Relaxed point defects in Li8TaNb7O24 (R3)

Each is one defect in a periodic cell, named by the atoms that it adds and removes. Nearby atoms may have rearranged, and its site needn't be the most stable one. Unless it was free, the lattice is the bulk crystal's, which may come from another functional.

O in place of one Li atom (Li15Nb14O49Ta2, charge +1), loosely relaxed in r2SCAN:
80
Lattice="-5.1372 -8.8978 0 -10.2743 0 0 0 -5.9319 -9.2493" pbc="T T T"
Li -7.601 -10.376 -9.238
O -1.883 -6.033 -8.834
O -9.218 -13.235 -8.555
O -11.886 -12.056 -8.597
O -6.796 -12.102 -8.62
O -9.542 -10.43 -8.62
O -4.458 -10.314 -8.572
O -4.241 -7.56 -8.591
O -7.019 -5.889 -8.607
O -14.322 -13.155 -8.531
O -11.868 -8.826 -8.545
O -6.647 -8.787 -8.531
O -9.267 -7.864 -8.448
Nb -5.124 -11.867 -7.711
Nb -7.651 -7.4 -7.65
Ta -10.273 -11.937 -7.638
Nb -2.656 -7.622 -7.578
Li -12.873 -13.336 -7.03
Li -7.714 -13.259 -6.968
Li -5.219 -8.962 -6.994
Li -10.216 -8.869 -6.872
O -11.202 -10.568 -6.31
O -6.051 -10.59 -6.269
O -3.322 -8.872 -6.251
O -11.291 -7.273 -6.293
O -8.601 -6.09 -6.29
O -3.444 -6.073 -6.341
O -5.825 -4.398 -6.295
O -0.713 -4.392 -6.293
O -13.855 -11.738 -6.225
O -8.737 -11.718 -6.234
O -8.345 -8.811 -6.161
O -6.096 -7.306 -6.229
Nb -10.278 -5.911 -5.419
Nb -5.089 -5.93 -5.396
Nb -12.833 -10.442 -5.314
Nb -7.688 -10.364 -5.336
Li -5.152 -11.817 -4.677
Li -10.224 -11.842 -4.632
Li -12.797 -7.385 -4.588
Li -7.691 -7.444 -4.65
O -11.955 -9.052 -3.984
O -9.604 -7.327 -3.973
O -4.427 -7.344 -3.997
O -6.727 -5.762 -3.998
O -9.386 -4.589 -3.996
O -4.246 -4.636 -3.958
O -6.994 -2.877 -3.952
O -14.446 -10.225 -3.907
O -9.289 -10.242 -3.922
O -6.773 -9.131 -3.894
O -11.84 -5.78 -3.948
O -1.874 -2.893 -3.91
Nb -10.289 -8.854 -3.075
Nb -7.726 -4.447 -3.103
Nb -2.572 -4.43 -3.053
Ta -5.103 -8.8 -3.034
Li -12.864 -10.342 -2.355
Li -7.795 -10.339 -2.357
Li -10.347 -5.919 -2.425
Li -5.134 -5.835 -2.377
O -6.136 -7.464 -1.831
O -13.85 -8.752 -1.697
O -8.732 -8.719 -1.658
O -11.194 -7.584 -1.656
O -8.477 -5.793 -1.688
O -8.65 -3.076 -1.688
O -3.251 -5.859 -1.631
O -11.272 -4.277 -1.629
O -6.189 -4.303 -1.629
O -3.489 -3.14 -1.641
O -5.837 -1.411 -1.646
O -0.785 -1.268 -1.374
Nb -7.75 -7.305 -0.842
Nb -5.168 -2.942 -0.762
Nb -12.875 -7.422 -0.75
Nb -10.176 -3.12 -0.606
Li -10.256 -8.874 -0.087
Li -2.59 -4.496 -0.078
O -0.61 -0.45 -0.126

O in place of one Li atom (Li15Nb14O49Ta2, charge +3), loosely relaxed in r2SCAN:
80
Lattice="-5.1372 -8.8978 0 -10.2743 0 0 0 -5.9319 -9.2493" pbc="T T T"
O -5.298 -14.627 -8.975
O -14.823 -13.586 -8.596
O -9.189 -13.226 -8.578
O -11.966 -12.157 -8.558
O -6.782 -12.054 -8.627
O -9.623 -10.368 -8.621
O -4.442 -10.369 -8.589
O -11.854 -8.751 -8.612
O -6.678 -8.757 -8.557
O -4.196 -7.578 -8.594
O -7.103 -5.864 -8.611
O -9.379 -7.722 -8.519
O -1.387 -5.725 -8.468
Ta -10.263 -11.885 -7.695
Nb -7.665 -7.408 -7.654
Nb -5.285 -11.657 -7.512
Nb -2.635 -7.661 -7.518
Li -10.25 -8.906 -7.021
Li -5.215 -8.82 -6.967
Li -7.736 -13.283 -6.912
Li -7.576 -4.484 -6.932
O -13.817 -11.808 -6.358
O -11.215 -10.58 -6.351
O -3.424 -6.089 -6.362
O -8.725 -11.692 -6.294
O -6.059 -10.475 -6.277
O -3.315 -8.908 -6.283
O -11.275 -7.288 -6.279
O -6.148 -7.255 -6.271
O -8.63 -6.069 -6.319
O -5.742 -4.384 -6.27
O -8.397 -8.818 -6.233
O -0.711 -4.338 -6.209
Nb -10.277 -5.904 -5.387
Nb -5.053 -5.941 -5.376
Nb -12.833 -10.526 -5.34
Nb -7.822 -10.33 -5.279
Li -5.098 -3.042 -4.682
Li -12.806 -7.427 -4.551
Li -7.656 -7.412 -4.649
Li -10.308 -2.978 -4.522
O -14.414 -10.245 -4.012
O -11.902 -9.098 -4.018
O -6.788 -9.11 -3.968
O -9.57 -7.366 -3.984
O -4.45 -7.387 -4.014
O -6.716 -5.779 -3.994
O -9.37 -4.625 -3.963
O -6.976 -2.903 -3.991
O -1.904 -2.939 -3.98
O -9.297 -10.306 -3.939
O -11.834 -5.824 -3.933
O -4.235 -4.679 -3.939
Nb -10.278 -8.874 -3.09
Nb -7.687 -4.456 -3.09
Ta -5.116 -8.891 -3.045
Nb -2.545 -4.449 -3.05
Li -10.309 -5.873 -2.44
Li -5.116 -5.902 -2.365
Li -12.827 -10.383 -2.34
Li -2.558 -1.475 -2.299
O -13.789 -8.753 -1.755
O -6.098 -7.549 -1.787
O -11.12 -7.56 -1.702
O -8.472 -5.833 -1.702
O -3.472 -3.151 -1.661
O -8.593 -3.135 -1.668
O -0.662 -1.45 -1.736
O -8.668 -8.771 -1.613
O -3.275 -5.904 -1.572
O -11.283 -4.338 -1.634
O -6.155 -4.315 -1.641
O -5.806 -1.402 -1.64
Nb -7.749 -7.296 -0.859
Nb -12.753 -7.45 -0.832
Nb -10.265 -2.953 -0.791
Nb -5.131 -2.952 -0.781
Li -12.824 -4.529 -0.06
Li -7.728 -4.362 -0.074
Li -10.186 -8.909 -0.037

O in place of one Li atom (Li15Nb14O49Ta2, charge -1), loosely relaxed in r2SCAN:
80
Lattice="-5.1372 -8.8978 0 -10.2743 0 0 0 -5.9319 -9.2493" pbc="T T T"
O -14.457 -13.214 -8.607
O -9.299 -13.183 -8.585
O -11.948 -12.034 -8.576
O -6.825 -12.029 -8.584
O -9.62 -10.318 -8.585
O -4.463 -10.314 -8.577
O -11.875 -8.733 -8.603
O -6.702 -8.748 -8.596
O -9.377 -7.581 -8.571
O -4.221 -7.572 -8.612
O -7.056 -5.858 -8.614
O -1.903 -5.866 -8.623
Nb -5.138 -11.859 -7.687
Nb -7.715 -7.404 -7.666
Nb -2.572 -7.374 -7.676
Ta -10.286 -11.856 -7.649
Li -12.813 -13.326 -7.015
Li -10.294 -8.884 -7.048
Li -5.143 -8.896 -7.044
Li -7.7 -13.294 -6.94
O -8.444 -8.873 -6.396
O -6.054 -7.241 -6.383
O -13.849 -11.722 -6.268
O -8.705 -11.664 -6.314
O -11.215 -10.542 -6.313
O -6.052 -10.53 -6.274
O -3.279 -8.813 -6.273
O -11.256 -7.289 -6.279
O -8.607 -6.051 -6.336
O -3.447 -6.065 -6.269
O -0.67 -4.398 -6.28
O -5.782 -4.35 -6.275
Nb -12.867 -10.338 -5.379
Nb -7.719 -10.3 -5.378
Nb -5.138 -5.963 -5.367
Nb -10.23 -5.946 -5.387
Li -10.301 -11.888 -4.685
Li -5.153 -11.867 -4.73
Li -2.564 -7.393 -4.638
O -6.728 -8.46 -4.33
O -1.9 -3.078 -4.162
O -9.382 -10.232 -4.064
O -14.489 -10.201 -3.99
O -11.86 -5.832 -3.95
O -6.667 -5.697 -3.975
O -9.395 -4.609 -3.967
O -7.059 -2.865 -3.963
O -11.984 -9.073 -3.949
O -9.668 -7.328 -3.938
O -4.415 -7.291 -3.939
O -4.268 -4.593 -3.942
O -6.943 -9.674 -3.494
Nb -10.268 -8.884 -3.095
Nb -7.712 -4.436 -3.094
Nb -2.569 -4.439 -3.114
Ta -5.138 -8.857 -3.038
Li -12.838 -10.35 -2.392
Li -10.316 -5.922 -2.428
Li -5.12 -5.9 -2.417
O -13.865 -8.71 -1.731
O -11.194 -7.572 -1.654
O -6.091 -7.586 -1.698
O -8.424 -5.835 -1.654
O -11.276 -4.282 -1.667
O -3.463 -3.111 -1.65
O -5.833 -1.421 -1.657
Li -2.534 -1.428 -1.741
O -8.757 -8.735 -1.608
O -3.273 -5.847 -1.611
O -6.137 -4.326 -1.641
O -8.573 -3.115 -1.642
O -0.568 -1.367 -1.53
Nb -12.843 -7.378 -0.762
Nb -7.747 -7.349 -0.752
Nb -5.157 -2.958 -0.771
Nb -10.231 -2.99 -0.737
Li -10.298 -8.873 -0.063
Li -5.145 -8.925 -0.052
Li -2.572 -4.436 -0.092
Li -7.708 -4.413 -0.029

O in place of one Li atom (Li15Nb14O49Ta2, charge -3), loosely relaxed in r2SCAN:
80
Lattice="-5.1372 -8.8978 0 -10.2743 0 0 0 -5.9319 -9.2493" pbc="T T T"
Li -7.732 -10.358 -9.231
Li -10.179 -6.046 -9.203
Li -5.157 -5.916 -9.133
O -7.496 -6.117 -9.021
O -14.503 -13.215 -8.617
O -6.817 -12.023 -8.562
O -9.639 -10.408 -8.552
O -4.189 -7.612 -8.601
O -1.861 -5.873 -8.551
O -9.243 -13.207 -8.5
O -11.921 -12.212 -8.489
O -4.436 -10.337 -8.518
O -11.893 -8.782 -8.535
O -6.657 -8.796 -8.516
O -9.397 -7.718 -8.482
Nb -5.145 -11.886 -7.663
Nb -2.576 -7.394 -7.646
Ta -10.238 -11.901 -7.528
Nb -7.518 -7.39 -7.496
O -5.987 -6.064 -7.381
Li -10.284 -8.871 -7.037
Li -12.713 -13.3 -6.915
Li -5.125 -9.016 -6.944
Li -2.592 -4.443 -6.846
O -11.222 -10.487 -6.304
O -8.499 -8.897 -6.324
O -8.611 -6.034 -6.326
O -13.824 -11.75 -6.242
O -8.679 -11.695 -6.225
O -6.052 -10.6 -6.228
O -3.269 -8.847 -6.234
O -11.253 -7.29 -6.239
O -3.498 -6.155 -6.216
O -0.683 -4.412 -6.223
O -5.78 -4.159 -6.01
O -6.25 -7.786 -5.889
Nb -5.32 -6.064 -5.511
Nb -12.853 -10.372 -5.334
Nb -7.694 -10.242 -5.319
Nb -10.229 -5.966 -5.341
Li -5.194 -11.875 -4.662
Li -2.657 -7.361 -4.643
Li -5.082 -3.075 -4.572
O -14.487 -10.252 -3.979
O -4.563 -7.377 -4.018
O -6.695 -5.701 -3.976
O -9.352 -10.277 -3.948
O -11.965 -9.06 -3.921
O -9.634 -7.354 -3.92
O -11.837 -5.831 -3.925
O -4.207 -4.712 -3.932
O -9.391 -4.617 -3.918
O -1.917 -2.961 -3.95
O -7.052 -2.865 -3.886
O -6.899 -9.263 -3.769
Nb -10.272 -8.886 -3.043
Ta -5.166 -8.885 -3.048
Nb -2.576 -4.474 -3.039
Nb -7.707 -4.445 -3.038
Li -5.101 -5.916 -2.471
Li -12.866 -10.337 -2.276
Li -10.311 -5.882 -2.32
Li -2.517 -1.516 -2.303
O -13.895 -8.642 -1.859
O -6.097 -7.574 -1.689
O -8.72 -8.785 -1.583
O -11.157 -7.579 -1.624
O -8.412 -5.875 -1.615
O -3.29 -5.836 -1.58
O -6.127 -4.352 -1.608
O -11.277 -4.303 -1.564
O -8.573 -3.144 -1.584
O -3.487 -3.126 -1.628
O -5.832 -1.452 -1.623
O -0.62 -1.395 -1.566
Nb -12.833 -7.425 -0.735
Nb -7.723 -7.406 -0.721
Nb -5.152 -2.973 -0.722
Nb -10.219 -2.935 -0.632
Li -12.785 -4.496 -0.065

O in place of one Li atom (Li15Nb14O49Ta2, charge +2, atomic moments summing to 0.9 μB), loosely relaxed in r2SCAN:
80
Lattice="-5.1372 -8.8978 0 -10.2743 0 0 0 -5.9319 -9.2493" pbc="T T T"
O -0.193 -5.718 -8.873
O -14.85 -13.495 -8.624
O -9.202 -13.248 -8.572
O -6.83 -11.964 -8.62
O -9.635 -10.419 -8.647
O -4.426 -10.374 -8.585
O -11.832 -8.735 -8.607
O -4.162 -7.558 -8.605
O -7.094 -5.871 -8.61
O -11.984 -12.164 -8.547
O -6.628 -8.766 -8.542
O -9.302 -7.822 -8.54
O -1.528 -5.672 -8.515
Ta -10.269 -11.9 -7.696
Nb -7.69 -7.424 -7.677
Nb -5.32 -11.658 -7.543
Nb -2.607 -7.618 -7.531
Li -10.235 -8.922 -7.04
Li -5.202 -8.826 -6.967
Li -7.744 -13.297 -6.922
Li -7.593 -4.488 -6.941
O -13.825 -11.795 -6.353
O -11.211 -10.584 -6.351
O -8.729 -11.702 -6.287
O -6.052 -10.486 -6.254
O -3.287 -8.888 -6.297
O -11.249 -7.284 -6.282
O -6.129 -7.273 -6.261
O -8.617 -6.086 -6.31
O -3.414 -6.092 -6.335
O -5.756 -4.398 -6.259
O -8.389 -8.83 -6.218
O -0.706 -4.347 -6.235
Nb -12.838 -10.518 -5.356
Nb -5.069 -5.954 -5.374
Nb -10.267 -5.905 -5.391
Nb -7.813 -10.346 -5.279
Li -7.655 -7.42 -4.668
Li -5.106 -3.046 -4.687
Li -12.812 -7.423 -4.553
Li -0.03 -2.965 -4.549
O -14.412 -10.235 -4.014
O -11.903 -9.089 -4.011
O -6.792 -9.113 -3.956
O -9.565 -7.361 -3.975
O -4.448 -7.388 -3.995
O -6.715 -5.783 -3.99
O -9.37 -4.613 -3.971
O -6.984 -2.897 -3.995
O -1.899 -2.943 -3.977
O -9.297 -10.307 -3.938
O -11.826 -5.822 -3.934
O -4.23 -4.676 -3.933
Nb -10.272 -8.878 -3.095
Nb -7.689 -4.453 -3.094
Ta -5.125 -8.895 -3.025
Nb -2.548 -4.454 -3.042
Li -12.826 -10.381 -2.358
Li -10.302 -5.875 -2.428
Li -5.111 -5.9 -2.376
Li -2.556 -1.477 -2.304
O -6.112 -7.533 -1.793
O -13.797 -8.764 -1.736
O -11.132 -7.568 -1.7
O -8.45 -5.83 -1.705
O -6.139 -4.307 -1.656
O -8.583 -3.134 -1.678
O -3.461 -3.149 -1.65
O -0.667 -1.456 -1.727
O -8.676 -8.761 -1.622
O -3.271 -5.907 -1.574
O -11.282 -4.34 -1.628
O -5.805 -1.402 -1.639
Nb -12.765 -7.458 -0.816
Nb -7.743 -7.312 -0.844
Nb -5.13 -2.952 -0.778
Nb -10.254 -2.946 -0.789
Li -12.811 -4.528 -0.059
Li -7.737 -4.349 -0.071
Li -10.202 -8.912 -0.036

O in place of one Li atom (Li15Nb14O49Ta2, charge -2, atomic moments summing to 0.9 μB), loosely relaxed in r2SCAN:
80
Lattice="-5.1372 -8.8978 0 -10.2743 0 0 0 -5.9319 -9.2493" pbc="T T T"
Li -7.732 -10.37 -9.247
Li -10.213 -6.007 -9.211
Li -5.173 -5.972 -9.162
O -7.411 -6.027 -8.921
O -14.505 -13.204 -8.614
O -9.633 -10.388 -8.561
O -4.174 -7.645 -8.594
O -9.295 -13.231 -8.513
O -11.937 -12.17 -8.497
O -6.845 -12.034 -8.547
O -4.454 -10.334 -8.522
O -11.866 -8.772 -8.534
O -6.687 -8.791 -8.529
O -9.381 -7.68 -8.503
O -1.878 -5.863 -8.537
Nb -5.164 -11.887 -7.665
Ta -10.25 -11.881 -7.56
Nb -2.563 -7.397 -7.639
Nb -7.616 -7.432 -7.529
O -5.922 -6.301 -7.291
Li -5.078 -9.03 -6.99
Li -10.292 -8.877 -7.042
Li -12.778 -13.27 -6.922
Li -2.583 -4.443 -6.878
O -11.214 -10.51 -6.29
O -8.486 -8.895 -6.315
O -8.578 -6.041 -6.302
O -13.842 -11.734 -6.239
O -8.701 -11.716 -6.235
O -6.069 -10.596 -6.231
O -3.248 -8.832 -6.223
O -11.236 -7.286 -6.241
O -3.476 -6.138 -6.19
O -0.672 -4.412 -6.223
O -5.806 -4.211 -6.07
O -6.137 -7.773 -5.949
Nb -5.249 -6.004 -5.417
Nb -12.857 -10.371 -5.328
Nb -7.707 -10.292 -5.313
Nb -10.215 -5.961 -5.34
Li -5.18 -11.864 -4.667
Li -2.63 -7.379 -4.633
Li -5.122 -3.041 -4.611
O -14.474 -10.235 -3.967
O -4.547 -7.343 -3.959
O -6.69 -5.717 -3.961
O -4.222 -4.681 -3.955
O -9.338 -10.279 -3.937
O -11.962 -9.071 -3.911
O -9.64 -7.35 -3.917
O -11.842 -5.818 -3.931
O -9.388 -4.617 -3.916
O -7.047 -2.878 -3.897
O -1.917 -2.948 -3.945
O -6.865 -9.218 -3.837
Nb -10.269 -8.882 -3.042
Ta -5.163 -8.883 -3.027
Nb -2.584 -4.475 -3.046
Nb -7.707 -4.445 -3.033
Li -5.119 -5.927 -2.423
Li -12.857 -10.332 -2.289
Li -10.301 -5.897 -2.337
Li -2.543 -1.501 -2.328
O -13.894 -8.669 -1.798
O -6.103 -7.589 -1.665
O -8.72 -8.793 -1.59
O -11.165 -7.572 -1.635
O -8.414 -5.871 -1.608
O -3.29 -5.83 -1.598
O -6.134 -4.352 -1.607
O -11.275 -4.303 -1.581
O -8.584 -3.135 -1.596
O -3.486 -3.135 -1.631
O -5.833 -1.439 -1.603
O -0.647 -1.4 -1.587
Nb -12.833 -7.409 -0.738
Nb -7.742 -7.41 -0.717
Nb -5.151 -2.975 -0.729
Nb -10.241 -2.948 -0.673
Li -12.816 -4.466 -0.054

O in place of one Ta atom (Li16Nb14O49Ta, charge +1, atomic moments summing to 3.3 μB), loosely relaxed in r2SCAN:
80
Lattice="-5.1372 -8.8978 0 -10.2743 0 0 0 -5.9319 -9.2493" pbc="T T T"
Li -10.235 -5.963 -9.218
O -14.44 -13.236 -8.583
O -6.769 -12.058 -8.567
O -9.392 -10.651 -8.593
O -4.444 -10.3 -8.593
O -11.817 -8.805 -8.571
O -6.704 -8.794 -8.593
O -9.388 -7.735 -8.575
O -4.233 -7.588 -8.585
O -7.036 -5.93 -8.619
O -1.929 -5.846 -8.591
O -9.337 -12.949 -8.512
O -12.388 -12.094 -8.478
O -10.077 -11.804 -8.531
Nb -5.08 -11.827 -7.67
Nb -7.692 -7.432 -7.71
Nb -2.559 -7.428 -7.699
Li -12.823 -13.29 -6.964
Li -7.688 -13.276 -7.007
Li -10.308 -8.982 -6.958
Li -5.098 -8.894 -7.043
O -3.515 -6.029 -6.364
O -6.004 -10.5 -6.283
O -8.439 -8.912 -6.303
O -3.248 -8.772 -6.257
O -6.144 -7.373 -6.26
O -11.291 -7.266 -6.276
O -8.613 -6.157 -6.289
O -0.672 -4.376 -6.267
O -13.873 -11.725 -6.226
O -11.171 -10.499 -6.16
O -8.544 -11.877 -5.961
O -6.06 -4.48 -5.958
Nb -12.788 -10.343 -5.396
Nb -10.279 -5.916 -5.392
Nb -7.584 -10.234 -5.292
Nb -5.085 -6.091 -5.338
Li -10.284 -11.845 -4.935
Li -15.361 -11.863 -4.718
Li -12.772 -7.436 -4.676
Li -7.744 -7.336 -4.658
O -4.415 -7.394 -3.965
O -11.847 -5.804 -3.968
O -6.711 -5.773 -3.992
O -9.371 -4.616 -3.961
O -1.88 -2.911 -3.98
O -14.448 -10.261 -3.915
O -9.25 -10.193 -3.893
O -11.975 -9.034 -3.887
O -6.797 -9.028 -3.903
O -9.595 -7.322 -3.933
O -4.238 -4.687 -3.942
O -7.042 -2.841 -3.894
Nb -10.273 -8.871 -3.058
Nb -2.589 -4.463 -3.087
Nb -7.712 -4.386 -3.076
Ta -5.063 -8.921 -3.009
Li -12.828 -10.375 -2.371
Li -10.248 -5.919 -2.389
Li -5.128 -5.863 -2.393
Li -7.79 -10.333 -2.347
O -5.991 -7.545 -1.698
O -3.276 -5.909 -1.709
O -3.455 -3.139 -1.663
O -0.75 -1.426 -1.678
O -13.918 -8.83 -1.59
O -8.726 -8.704 -1.554
O -11.156 -7.531 -1.577
O -8.359 -5.861 -1.646
O -11.274 -4.37 -1.59
O -6.131 -4.31 -1.643
O -8.637 -3.169 -1.617
O -5.814 -1.386 -1.614
Nb -12.849 -7.394 -0.779
Nb -7.606 -7.365 -0.786
Nb -10.335 -2.93 -0.794
Nb -5.128 -2.941 -0.779
Li -10.293 -8.878 -0.081
Li -7.551 -4.487 -0.106
Li -2.572 -4.44 -0.033

O in place of one Ta atom (Li16Nb14O49Ta, charge +3, atomic moments summing to 1.7 μB), loosely relaxed in r2SCAN:
80
Lattice="-5.1372 -8.8978 0 -10.2743 0 0 0 -5.9319 -9.2493" pbc="T T T"
Li -2.596 -10.321 -9.179
O -6.979 -5.903 -8.7
O -6.718 -12.06 -8.575
O -9.425 -10.702 -8.578
O -4.452 -10.241 -8.573
O -11.802 -8.8 -8.562
O -6.725 -8.755 -8.612
O -9.391 -7.666 -8.634
O -4.23 -7.588 -8.612
O -1.951 -5.833 -8.587
O -9.287 -12.982 -8.51
O -14.16 -12.943 -8.513
O -12.881 -12.31 -8.474
O -10.086 -11.861 -8.529
Nb -7.703 -7.408 -7.732
Nb -2.583 -7.421 -7.674
Nb -5.24 -11.577 -7.494
Li -10.389 -8.987 -7.022
Li -5.107 -8.725 -7.02
Li -2.505 -4.517 -7.006
Li -7.631 -4.324 -6.669
O -8.52 -8.846 -6.379
O -0.613 -4.379 -6.356
O -6.09 -10.354 -6.263
O -3.259 -8.787 -6.277
O -11.255 -7.281 -6.298
O -6.217 -7.293 -6.279
O -8.593 -6.085 -6.337
O -3.454 -6.103 -6.319
O -13.924 -11.679 -6.182
O -11.17 -10.499 -6.151
O -5.817 -4.402 -6.181
O -7.902 -12.081 -5.381
Nb -12.789 -10.319 -5.381
Nb -10.264 -5.92 -5.437
Nb -5.155 -5.893 -5.433
Nb -7.719 -10.022 -5.217
Li -10.388 -11.886 -4.885
Li -2.587 -7.384 -4.77
Li -7.697 -7.192 -4.686
Li -10.103 -3.005 -4.626
O -1.961 -3.043 -4.212
O -9.263 -10.271 -3.971
O -9.558 -7.379 -4.017
O -4.42 -7.393 -3.966
O -11.841 -5.796 -3.993
O -9.365 -4.674 -3.957
O -14.471 -10.263 -3.925
O -11.981 -9.007 -3.89
O -6.843 -8.945 -3.924
O -6.683 -5.803 -3.911
O -4.269 -4.682 -3.912
O -7.056 -2.875 -3.919
Nb -10.274 -8.86 -3.102
Ta -5.049 -8.866 -3.068
Nb -7.69 -4.434 -3.07
Nb -2.672 -4.708 -2.922
Li -10.19 -5.851 -2.425
Li -5.234 -5.94 -2.41
Li -7.704 -1.58 -2.402
Li -2.68 -1.447 -2.17
O -11.074 -7.493 -1.687
O -3.315 -6.031 -1.684
O -3.449 -3.171 -1.701
O -0.774 -1.459 -1.732
O -5.804 -1.385 -1.659
O -13.892 -8.901 -1.63
O -8.723 -8.716 -1.604
O -5.95 -7.628 -1.624
O -8.354 -5.875 -1.625
O -11.313 -4.378 -1.615
O -6.136 -4.315 -1.622
O -8.654 -3.2 -1.607
Nb -12.72 -7.626 -0.866
Nb -7.617 -7.387 -0.789
Nb -10.356 -2.919 -0.815
Nb -5.129 -2.937 -0.798
Li -7.598 -4.472 -0.148
Li -0.098 -0.096 -0.074
Li -10.175 -8.89 -0.032

O in place of one Ta atom (Li16Nb14O49Ta, charge -1), loosely relaxed in r2SCAN:
80
Lattice="-5.1372 -8.8978 0 -10.2743 0 0 0 -5.9319 -9.2493" pbc="T T T"
O -14.469 -13.221 -8.583
O -9.484 -12.999 -8.64
O -12.173 -12.078 -8.606
O -6.827 -12.065 -8.554
O -9.539 -10.768 -8.619
O -4.447 -10.318 -8.588
O -11.844 -8.776 -8.557
O -6.713 -8.815 -8.579
O -4.255 -7.585 -8.576
O -7.07 -5.946 -8.622
O -1.939 -5.843 -8.585
O -9.394 -7.778 -8.533
O -10.1 -11.889 -8.192
Nb -7.674 -7.449 -7.657
Nb -2.594 -7.398 -7.66
Nb -5.107 -11.834 -7.65
Li -12.709 -13.209 -7.057
Li -5.127 -8.894 -6.954
Li -7.704 -13.289 -6.926
Li -10.274 -8.928 -6.93
O -13.83 -11.736 -6.273
O -5.982 -10.539 -6.256
O -3.265 -8.794 -6.256
O -11.273 -7.268 -6.264
O -6.149 -7.328 -6.269
O -8.617 -6.107 -6.302
O -3.469 -6.063 -6.329
O -11.182 -10.42 -6.152
O -8.4 -8.855 -6.249
O -5.914 -4.461 -6.176
O -0.677 -4.379 -6.248
O -8.545 -11.782 -6.116
Nb -12.81 -10.351 -5.381
Nb -7.675 -10.397 -5.352
Nb -10.258 -5.916 -5.384
Nb -5.16 -5.895 -5.403
Li -10.257 -11.85 -5.149
Li -15.372 -11.83 -4.666
Li -2.568 -7.384 -4.674
Li -7.677 -7.464 -4.642
O -4.42 -7.366 -3.959
O -4.226 -4.626 -3.974
O -14.412 -10.26 -3.905
O -9.252 -10.225 -3.9
O -6.774 -9.058 -3.88
O -11.97 -9.025 -3.88
O -9.583 -7.345 -3.942
O -11.837 -5.793 -3.943
O -6.712 -5.828 -3.914
O -9.373 -4.618 -3.947
O -7.025 -2.886 -3.931
O -1.816 -2.889 -3.87
Nb -10.267 -8.889 -3.06
Ta -5.064 -8.864 -3.064
Nb -7.685 -4.422 -3.085
Nb -2.578 -4.434 -3.076
Li -5.125 -5.898 -2.455
Li -7.716 -10.325 -2.413
Li -10.26 -5.907 -2.371
Li -12.871 -10.355 -2.345
O -5.995 -7.552 -1.676
O -8.368 -5.879 -1.658
O -3.296 -5.885 -1.712
O -13.919 -8.792 -1.588
O -8.721 -8.724 -1.558
O -11.153 -7.565 -1.604
O -11.284 -4.362 -1.567
O -6.134 -4.328 -1.627
O -8.641 -3.194 -1.584
O -3.461 -3.129 -1.64
O -5.825 -1.409 -1.61
O -0.724 -1.404 -1.633
Nb -7.608 -7.373 -0.784
Nb -5.13 -2.96 -0.758
Nb -10.35 -2.896 -0.772
Nb -12.834 -7.343 -0.745
Li -10.357 -8.927 -0.101
Li -7.625 -4.488 -0.129
Li -15.343 -8.915 -0.032
Li -12.805 -4.445 -0.02

O in place of one Ta atom (Li16Nb14O49Ta, charge -3), loosely relaxed in r2SCAN:
80
Lattice="-5.1372 -8.8978 0 -10.2743 0 0 0 -5.9319 -9.2493" pbc="T T T"
Li -5.135 -5.933 -9.247
O -10.46 -11.716 -8.679
O -9.012 -13.601 -8.582
O -6.751 -12.034 -8.568
O -11.945 -11.804 -8.603
O -4.445 -10.299 -8.558
O -6.74 -8.79 -8.583
O -11.922 -8.746 -8.613
O -9.365 -7.679 -8.577
O -4.244 -7.601 -8.569
O -1.67 -5.96 -8.578
O -7.014 -5.867 -8.56
O -14.287 -13.137 -8.529
O -9.868 -10.373 -8.549
Nb -7.7 -7.411 -7.657
Nb -2.552 -7.36 -7.685
Nb -5.123 -11.834 -7.638
Li -12.661 -13.093 -7.051
Li -7.923 -13.282 -7.032
Li -10.279 -9.135 -7.013
Li -5.101 -8.881 -6.97
O -5.984 -10.524 -6.259
O -8.405 -8.838 -6.276
O -6.137 -7.342 -6.265
O -8.616 -6.113 -6.276
O -0.686 -4.401 -6.262
O -8.573 -11.758 -6.179
O -13.86 -11.739 -6.193
O -3.273 -8.799 -6.236
O -11.253 -7.32 -6.24
O -3.437 -6.113 -6.24
O -5.906 -4.493 -6.15
O -11.226 -10.448 -6.065
Nb -7.7 -10.399 -5.389
Nb -10.284 -5.935 -5.38
Nb -5.155 -5.93 -5.377
Nb -12.864 -10.326 -5.322
Li -10.285 -11.861 -5.207
Li -7.708 -7.459 -4.664
Li -2.61 -7.408 -4.68
Li -15.349 -11.818 -4.61
O -9.288 -10.257 -3.972
O -11.871 -5.808 -3.964
O -4.248 -4.625 -3.959
O -6.792 -9.05 -3.933
O -9.596 -7.359 -3.946
O -4.443 -7.354 -3.899
O -6.731 -5.878 -3.895
O -9.387 -4.657 -3.918
O -7.067 -2.928 -3.879
O -1.852 -2.889 -3.904
O -14.424 -10.229 -3.829
O -11.984 -9.027 -3.842
Nb -10.248 -8.916 -3.065
Nb -2.592 -4.442 -3.087
Ta -5.18 -8.832 -2.991
Nb -7.693 -4.485 -3.04
Li -12.888 -10.38 -2.39
Li -7.692 -10.389 -2.431
Li -5.156 -5.995 -2.345
Li -10.241 -5.916 -2.285
O -8.644 -8.827 -1.741
O -3.255 -5.882 -1.668
O -11.281 -4.325 -1.668
O -0.714 -1.426 -1.655
O -13.799 -8.762 -1.581
O -5.941 -7.655 -1.578
O -11.113 -7.571 -1.584
O -8.383 -5.87 -1.57
O -6.105 -4.348 -1.628
O -8.618 -3.182 -1.586
O -3.478 -3.152 -1.637
O -5.829 -1.422 -1.613
Nb -10.321 -2.956 -0.769
Nb -7.791 -7.473 -0.666
Nb -12.797 -7.383 -0.743
Nb -5.157 -2.967 -0.737
Li -15.327 -8.828 -0.084
Li -2.604 -4.356 -0.079
Li -7.834 -4.545 -0.004
